Relaxed surfaces of Ga4SbAs3 (P-43m)

Miller indices refer to the conventional cell with roughly a = 5.8 Å. A slab's termination, or an adsorbate's site, needn't be the most stable one. Unless it was free, the lattice is the bulk crystal's, which may come from another functional.

A (110) slab with AsGa2Sb beyond the crystal's formula (As10Ga14Sb4), relaxed in r2SCAN+rVV10:
28
Lattice="5.7644 0 0 0 8.1522 0 0 0 26.5082" pbc="T T F"
Sb 0.114 4.076 6.705
As 0.057 0 6.983
Ga 4.629 1.996 7.644
Ga 4.629 6.157 7.644
Ga 1.423 0 9.044
Ga 1.338 4.076 9.079
As 2.784 2.062 9.215
As 2.784 6.09 9.215
Sb 5.71 0 11.203
Ga 4.198 2.108 11.246
As 5.69 4.076 11.158
Ga 4.198 6.044 11.246
Ga 1.395 4.076 13.155
As 2.791 2.038 13.254
As 2.791 6.114 13.254
Ga 1.395 0 13.353
As 5.69 0 15.35
Ga 4.198 1.968 15.262
Sb 5.71 4.076 15.305
Ga 4.198 6.184 15.262
As 2.784 2.014 17.293
As 2.784 6.138 17.293
Ga 1.338 0 17.429
Ga 1.423 4.076 17.464
Ga 4.629 2.081 18.865
Ga 4.629 6.072 18.865
As 0.057 4.076 19.526
Sb 0.114 0 19.803

A (110) slab with As2Ga2 beyond the crystal's formula (As11Ga14Sb3), relaxed in r2SCAN+rVV10:
28
Lattice="5.7644 0 0 0 8.1522 0 0 0 26.6447" pbc="T T F"
As 2.998 2.118 7.022
As 2.998 6.034 7.022
Ga 1.932 0 7.584
Ga 1.7 4.076 7.669
Sb 5.672 0 9.19
Ga 4.167 2.118 9.199
Ga 4.167 6.034 9.199
As 5.654 4.076 9.284
Ga 1.432 4.076 11.238
Ga 1.388 0 11.342
As 2.81 2.025 11.276
As 2.81 6.128 11.276
As 5.677 0 13.322
Ga 4.186 1.962 13.322
Sb 5.675 4.076 13.322
Ga 4.186 6.19 13.322
Ga 1.388 0 15.303
As 2.81 2.025 15.368
Ga 1.432 4.076 15.407
As 2.81 6.128 15.368
Ga 4.167 2.118 17.446
As 5.654 4.076 17.361
Ga 4.167 6.034 17.446
Sb 5.672 0 17.455
Ga 1.7 4.076 18.975
Ga 1.932 0 19.061
As 2.998 2.118 19.623
As 2.998 6.034 19.623

A (110) slab with As2Ga6Sb2 beyond the crystal's formula (As14Ga22Sb6), relaxed in r2SCAN+rVV10:
42
Lattice="5.7644 0 0 0 16.3043 0 0 0 26.3718" pbc="T T F"
Ga 2.589 0 8.449
Sb 0.021 4.055 8.67
Sb 0.021 12.249 8.67
As 5.763 8.152 8.93
As 0.083 0 9.088
Ga 4.335 1.968 9.293
Ga 4.335 14.336 9.293
Ga 4.552 6.163 9.578
Ga 4.552 10.141 9.578
Ga 1.341 8.152 11.009
Ga 1.249 4.056 11.052
As 2.706 6.081 11.148
As 2.706 10.223 11.148
Ga 1.249 12.249 11.052
Ga 1.381 0 11.188
As 2.747 2.066 11.188
As 2.747 14.239 11.188
Sb 5.547 0 13.186
Ga 4.165 2.204 13.186
As 5.67 4.116 13.186
Ga 4.11 6.04 13.186
Sb 5.646 8.152 13.186
Ga 4.11 10.264 13.186
As 5.67 12.189 13.186
Ga 4.165 14.1 13.186
Ga 1.381 0 15.184
As 2.747 2.066 15.184
As 2.706 6.081 15.224
As 2.706 10.223 15.224
As 2.747 14.239 15.184
Ga 1.249 4.056 15.32
Ga 1.249 12.249 15.32
Ga 1.341 8.152 15.362
Ga 4.552 6.163 16.794
Ga 4.552 10.141 16.794
Ga 4.335 1.968 17.079
Ga 4.335 14.336 17.079
As 0.083 0 17.284
As 5.763 8.152 17.442
Sb 0.021 4.055 17.702
Sb 0.021 12.249 17.702
Ga 2.589 0 17.923
